Relaxed structures: Fm-3m TbN(100) on I4/mmm La2O2Te(103)

9 cells of TbN(100) on 3 of La2O2Te(103), with [02-1] along [3-3-1]; the film is strained by +4.8% and −2.7% in the plane and −0.4% along its normal. The learned potential PET-MAD placed the film on the substrate, for up to three pairs of terminations. DFT then relaxed up to 6 Å on each side of the interface, with the rest of the substrate held and the rest of the film rigid, and the same atoms of each slab alone.

The interface (42 La, 81 N, 42 O, 81 Tb and 21 Te atoms), relaxed in r2SCAN+rVV10:
267
Lattice="-6.1695 -8.9872 0 6.1695 -8.9872 0 0 0 56" pbc="T T F"
O -2.055 -13.928 7.519
O 2.058 -13.928 7.519
O 0.001 -4.941 7.519
La -0.006 -13.069 8.219
Te -2.063 -10.045 8.185
Te 2.049 -10.045 8.185
La -4.116 -7.216 8.189
La -0.003 -7.216 8.189
La 4.11 -7.216 8.189
La -2.062 -4.082 8.219
La 2.051 -4.082 8.219
Te -0.007 -1.058 8.185
O -0.001 -15.304 8.934
O -2.057 -6.317 8.934
O 2.056 -6.317 8.934
O -4.112 -7.657 10.448
O 0.001 -7.657 10.448
O 4.114 -7.657 10.448
Te -2.056 -12.876 11.129
Te 2.057 -12.876 11.129
La -4.115 -9.977 11.054
La -0.002 -9.977 11.054
La 4.111 -9.977 11.054
Te 0 -3.889 11.129
La -0.001 -15.802 11.285
La -2.058 -6.815 11.285
La 2.055 -6.815 11.285
O -2.057 -9.073 11.911
O 2.056 -9.073 11.911
O 0 -0.086 11.911
O -4.113 -10.468 13.39
O 0 -10.468 13.39
O 4.113 -10.468 13.39
La 0 -12.749 14.064
Te -4.113 -6.681 14.137
Te 0 -6.681 14.137
Te 4.113 -6.681 14.137
La -2.057 -3.762 14.064
La 2.057 -3.762 14.064
La -2.056 -9.599 14.21
La 2.056 -9.599 14.21
La 0 -0.612 14.21
O -2.057 -11.88 14.885
O 2.057 -11.88 14.885
O 0 -2.893 14.885
O 0 -13.292 16.381
O -2.057 -4.305 16.381
O 2.057 -4.305 16.381
La 0 -15.573 17.055
Te -4.113 -9.504 17.128
Te 0 -9.504 17.128
Te 4.113 -9.504 17.128
La -2.057 -6.586 17.055
La 2.057 -6.586 17.055
La -2.057 -12.423 17.201
La 2.057 -12.423 17.201
La 0 -3.435 17.201
O -2.056 -14.704 17.876
O 2.057 -14.704 17.876
O 0 -5.716 17.876
O 0 -16.115 19.371
O -2.056 -7.128 19.371
O 2.056 -7.128 19.371
La -2.057 -9.409 20.046
La 2.057 -9.409 20.046
La 0 -0.422 20.046
Te 0 -12.328 20.119
Te -2.056 -3.34 20.119
Te 2.057 -3.34 20.119
La -4.113 -6.259 20.192
La 0 -6.259 20.192
La 4.113 -6.259 20.192
O -4.113 -8.54 20.867
O 0 -8.54 20.867
O 4.113 -8.54 20.867
O 2.038 -9.936 22.347
O 0.011 -0.975 22.345
O -2.054 -9.971 22.363
La 2.047 -12.218 22.939
Te -0.005 -15.15 23.109
La -2.063 -12.242 23.073
Te -2.017 -6.133 23.092
La 0.015 -3.219 23.058
La -4.111 -9.098 23.185
La -0.006 -9.069 23.208
La 4.11 -9.047 23.178
Te 2.05 -6.148 23.192
O 4.103 -11.346 23.776
O -4.083 -11.376 23.878
O -0.024 -11.386 23.85
O 2.041 -12.77 25.226
O -0.049 -3.673 25.468
O -2 -12.803 25.57
La -4.01 -6.125 25.838
La 0.111 -12.016 26.122
La 4.005 -11.673 26.09
Te 1.998 -9.038 26.09
Te -2.076 -8.93 26.076
La -0.138 -5.838 26.149
Te -0.031 -0.052 26.052
La 4.141 -6.09 26.246
La -4.077 -11.886 26.269
O 0.189 -14.43 26.762
O 1.986 -5.231 26.822
O -2.266 -4.961 26.799
N -1.909 -15.082 28.942
N -3.93 -11.783 28.937
Tb 0.479 -15.273 28.996
N 3.705 -11.027 29.046
Tb -2.777 -4.521 29.042
N 0.821 -12.765 29.146
Tb -3.654 -9.273 29.065
Tb 4.005 -8.474 29.07
N -3.394 -6.883 29.148
Tb 1.897 -5.498 29.088
N -0.447 -5.124 29.14
Tb -1.54 -12.262 29.222
Tb 1.247 -10.389 29.162
Tb -0.789 -7.529 29.179
Tb -0.122 -2.289 29.197
N -1.083 -10.016 29.278
N -5.992 -8.981 29.323
N 1.487 -7.861 29.288
N 0.499 -15.326 31.515
Tb -1.87 -14.909 31.506
Tb 0.904 -12.921 31.501
N -1.549 -12.409 31.477
Tb -3.933 -11.905 31.532
Tb 3.629 -10.943 31.512
N 1.29 -10.39 31.527
N -3.564 -9.37 31.502
Tb -5.978 -8.839 31.549
N 3.969 -8.403 31.483
Tb 1.602 -7.951 31.544
N -0.862 -7.431 31.51
Tb -3.256 -6.886 31.499
N 1.941 -5.343 31.542
Tb -0.476 -4.939 31.507
N -2.869 -4.423 31.509
N -0.132 -2.442 31.495
Tb -1.209 -9.865 31.553
Tb 0.538 -15.395 33.966
N -1.861 -14.895 33.966
N 0.881 -12.898 33.966
Tb -1.519 -12.399 33.966
N -3.918 -11.9 33.966
N 3.623 -10.901 33.966
Tb 1.223 -10.402 33.966
N -1.176 -9.902 33.966
Tb -3.575 -9.403 33.966
N -5.974 -8.904 33.966
Tb 3.965 -8.405 33.966
N 1.566 -7.905 33.966
Tb -0.833 -7.406 33.966
N -3.232 -6.907 33.966
Tb 1.909 -5.409 33.966
N -0.49 -4.91 33.966
Tb -2.89 -4.41 33.966
Tb -0.148 -2.413 33.966
N 0.538 -15.395 36.415
Tb -1.861 -14.895 36.415
Tb 0.881 -12.898 36.415
N -1.519 -12.399 36.415
Tb -3.918 -11.9 36.415
Tb 3.623 -10.901 36.415
N 1.223 -10.402 36.415
Tb -1.176 -9.902 36.415
N -3.575 -9.403 36.415
Tb -5.974 -8.904 36.415
N 3.965 -8.405 36.415
Tb 1.566 -7.905 36.415
N -0.833 -7.406 36.415
Tb -3.232 -6.907 36.415
N 1.909 -5.409 36.415
Tb -0.49 -4.91 36.415
N -2.89 -4.41 36.415
N -0.148 -2.413 36.415
Tb 0.538 -15.395 38.863
N -1.861 -14.895 38.863
N 0.881 -12.898 38.863
Tb -1.519 -12.399 38.863
N -3.918 -11.9 38.863
N 3.623 -10.901 38.863
Tb 1.223 -10.402 38.863
N -1.176 -9.902 38.863
Tb -3.575 -9.403 38.863
N -5.974 -8.904 38.863
Tb 3.965 -8.405 38.863
N 1.566 -7.905 38.863
Tb -0.833 -7.406 38.863
N -3.232 -6.907 38.863
Tb 1.909 -5.409 38.863
N -0.49 -4.91 38.863
Tb -2.89 -4.41 38.863
Tb -0.148 -2.413 38.863
N 0.538 -15.395 41.311
Tb -1.861 -14.895 41.311
Tb 0.881 -12.898 41.311
N -1.519 -12.399 41.311
Tb -3.918 -11.9 41.311
Tb 3.623 -10.901 41.311
N 1.223 -10.402 41.311
Tb -1.176 -9.902 41.311
N -3.575 -9.403 41.311
Tb -5.974 -8.904 41.311
N 3.965 -8.405 41.311
Tb 1.566 -7.905 41.311
N -0.833 -7.406 41.311
Tb -3.232 -6.907 41.311
N 1.909 -5.409 41.311
Tb -0.49 -4.91 41.311
N -2.89 -4.41 41.311
N -0.148 -2.413 41.311
Tb 0.538 -15.395 43.759
N -1.861 -14.895 43.759
N 0.881 -12.898 43.759
Tb -1.519 -12.399 43.759
N -3.918 -11.9 43.759
N 3.623 -10.901 43.759
Tb 1.223 -10.402 43.759
N -1.176 -9.902 43.759
Tb -3.575 -9.403 43.759
N -5.974 -8.904 43.759
Tb 3.965 -8.405 43.759
N 1.566 -7.905 43.759
Tb -0.833 -7.406 43.759
N -3.232 -6.907 43.759
Tb 1.909 -5.409 43.759
N -0.49 -4.91 43.759
Tb -2.89 -4.41 43.759
Tb -0.148 -2.413 43.759
N 0.535 -15.398 46.205
Tb -1.859 -14.895 46.189
Tb 0.883 -12.898 46.189
N -1.522 -12.402 46.205
Tb -3.915 -11.899 46.189
Tb 3.625 -10.9 46.189
N 1.22 -10.405 46.205
Tb -1.173 -9.902 46.189
N -3.578 -9.406 46.205
Tb -5.972 -8.903 46.189
N 3.962 -8.408 46.205
Tb 1.569 -7.905 46.189
N -0.836 -7.409 46.205
Tb -3.23 -6.906 46.189
N 1.906 -5.412 46.205
Tb -0.488 -4.909 46.189
N -2.893 -4.413 46.205
N -0.151 -2.416 46.205
Tb 0.538 -15.4 48.542
N -1.864 -14.9 48.512
N 0.878 -12.903 48.512
Tb -1.519 -12.404 48.542
N -3.921 -11.904 48.512
N 3.62 -10.905 48.512
Tb 1.223 -10.407 48.542
N -1.179 -9.907 48.512
Tb -3.575 -9.408 48.542
N -5.977 -8.908 48.512
Tb 3.965 -8.409 48.542
N 1.563 -7.91 48.512
Tb -0.833 -7.411 48.542
N -3.235 -6.911 48.512
Tb 1.909 -5.414 48.542
N -0.493 -4.914 48.512
Tb -2.89 -4.415 48.542
Tb -0.148 -2.418 48.542

The strained slab of Fm-3m TbN(100) alone (81 N and 81 Tb atoms), relaxed in r2SCAN+rVV10:
162
Lattice="-6.1695 -8.9872 0 6.1695 -8.9872 0 0 0 33.6" pbc="T T F"
Tb 0.536 -15.368 7.083
N -1.86 -14.844 7.135
N 0.881 -12.848 7.135
Tb -1.52 -12.373 7.083
N -3.917 -11.848 7.135
N 3.623 -10.849 7.135
Tb 1.222 -10.376 7.083
N -1.175 -9.851 7.135
Tb -3.576 -9.378 7.083
N -5.974 -8.853 7.135
Tb 3.964 -8.379 7.083
N 1.567 -7.854 7.135
Tb -0.835 -7.381 7.083
N -3.231 -6.855 7.135
Tb 1.907 -5.383 7.083
N -0.489 -4.858 7.135
Tb -2.891 -4.385 7.083
Tb -0.149 -2.387 7.083
N 0.537 -15.359 9.43
N -1.52 -12.364 9.43
N 1.223 -10.367 9.43
N -3.576 -9.368 9.43
N 3.965 -8.37 9.43
N -0.834 -7.371 9.43
N 1.908 -5.374 9.43
N -2.89 -4.375 9.43
N -0.149 -2.378 9.43
Tb -1.863 -14.863 9.457
Tb 0.879 -12.866 9.457
Tb -3.919 -11.868 9.457
Tb 3.621 -10.869 9.458
Tb -1.177 -9.871 9.458
Tb -5.976 -8.872 9.457
Tb 1.565 -7.873 9.458
Tb -3.234 -6.875 9.457
Tb -0.492 -4.878 9.457
Tb 0.537 -15.36 11.905
N -1.862 -14.86 11.905
N 0.88 -12.863 11.905
Tb -1.519 -12.364 11.905
N -3.918 -11.864 11.905
N 3.622 -10.866 11.905
Tb 1.223 -10.367 11.905
N -1.176 -9.867 11.905
Tb -3.575 -9.368 11.905
N -5.975 -8.869 11.905
Tb 3.965 -8.369 11.905
N 1.566 -7.87 11.905
Tb -0.834 -7.371 11.905
N -3.233 -6.872 11.905
Tb 1.909 -5.374 11.905
N -0.491 -4.874 11.905
Tb -2.89 -4.375 11.905
Tb -0.148 -2.378 11.905
N 0.537 -15.36 14.353
Tb -1.862 -14.86 14.353
Tb 0.88 -12.863 14.353
N -1.519 -12.364 14.353
Tb -3.918 -11.864 14.353
Tb 3.622 -10.866 14.353
N 1.223 -10.367 14.353
Tb -1.176 -9.867 14.353
N -3.575 -9.368 14.353
Tb -5.975 -8.869 14.353
N 3.965 -8.369 14.353
Tb 1.566 -7.87 14.353
N -0.834 -7.371 14.353
Tb -3.233 -6.872 14.353
N 1.909 -5.374 14.353
Tb -0.491 -4.874 14.353
N -2.89 -4.375 14.353
N -0.148 -2.378 14.353
Tb 0.537 -15.36 16.802
N -1.862 -14.86 16.802
N 0.88 -12.863 16.802
Tb -1.519 -12.364 16.802
N -3.918 -11.864 16.802
N 3.622 -10.866 16.802
Tb 1.223 -10.367 16.802
N -1.176 -9.867 16.802
Tb -3.575 -9.368 16.802
N -5.975 -8.869 16.802
Tb 3.965 -8.369 16.802
N 1.566 -7.87 16.802
Tb -0.834 -7.371 16.802
N -3.233 -6.872 16.802
Tb 1.909 -5.374 16.802
N -0.491 -4.874 16.802
Tb -2.89 -4.375 16.802
Tb -0.148 -2.378 16.802
N 0.537 -15.36 19.25
Tb -1.862 -14.86 19.25
Tb 0.88 -12.863 19.25
N -1.519 -12.364 19.25
Tb -3.918 -11.864 19.25
Tb 3.622 -10.866 19.25
N 1.223 -10.367 19.25
Tb -1.176 -9.867 19.25
N -3.575 -9.368 19.25
Tb -5.975 -8.869 19.25
N 3.965 -8.369 19.25
Tb 1.566 -7.87 19.25
N -0.834 -7.371 19.25
Tb -3.233 -6.872 19.25
N 1.909 -5.374 19.25
Tb -0.491 -4.874 19.25
N -2.89 -4.375 19.25
N -0.148 -2.378 19.25
Tb 0.537 -15.36 21.698
N -1.862 -14.86 21.698
N 0.88 -12.863 21.698
Tb -1.519 -12.364 21.698
N -3.918 -11.864 21.698
N 3.622 -10.866 21.698
Tb 1.223 -10.367 21.698
N -1.176 -9.867 21.698
Tb -3.575 -9.368 21.698
N -5.975 -8.869 21.698
Tb 3.965 -8.369 21.698
N 1.566 -7.87 21.698
Tb -0.834 -7.371 21.698
N -3.233 -6.872 21.698
Tb 1.909 -5.374 21.698
N -0.491 -4.874 21.698
Tb -2.89 -4.375 21.698
Tb -0.148 -2.378 21.698
N 0.534 -15.363 24.144
Tb -1.859 -14.86 24.128
Tb 0.883 -12.863 24.128
N -1.522 -12.367 24.144
Tb -3.916 -11.864 24.128
Tb 3.625 -10.865 24.128
N 1.22 -10.37 24.144
Tb -1.174 -9.867 24.128
N -3.579 -9.371 24.144
Tb -5.972 -8.868 24.128
N 3.962 -8.373 24.144
Tb 1.568 -7.87 24.128
N -0.837 -7.374 24.144
Tb -3.23 -6.871 24.128
N 1.905 -5.377 24.144
Tb -0.488 -4.874 24.128
N -2.893 -4.378 24.144
N -0.151 -2.381 24.144
Tb 0.537 -15.364 26.481
N -1.865 -14.865 26.451
N 0.878 -12.868 26.451
Tb -1.519 -12.369 26.481
N -3.921 -11.869 26.451
N 3.619 -10.87 26.451
Tb 1.223 -10.372 26.481
N -1.179 -9.872 26.451
Tb -3.576 -9.373 26.481
N -5.978 -8.873 26.451
Tb 3.965 -8.374 26.481
N 1.563 -7.875 26.451
Tb -0.834 -7.376 26.481
N -3.236 -6.876 26.451
Tb 1.908 -5.379 26.481
N -0.493 -4.879 26.451
Tb -2.89 -4.38 26.481
Tb -0.148 -2.383 26.481
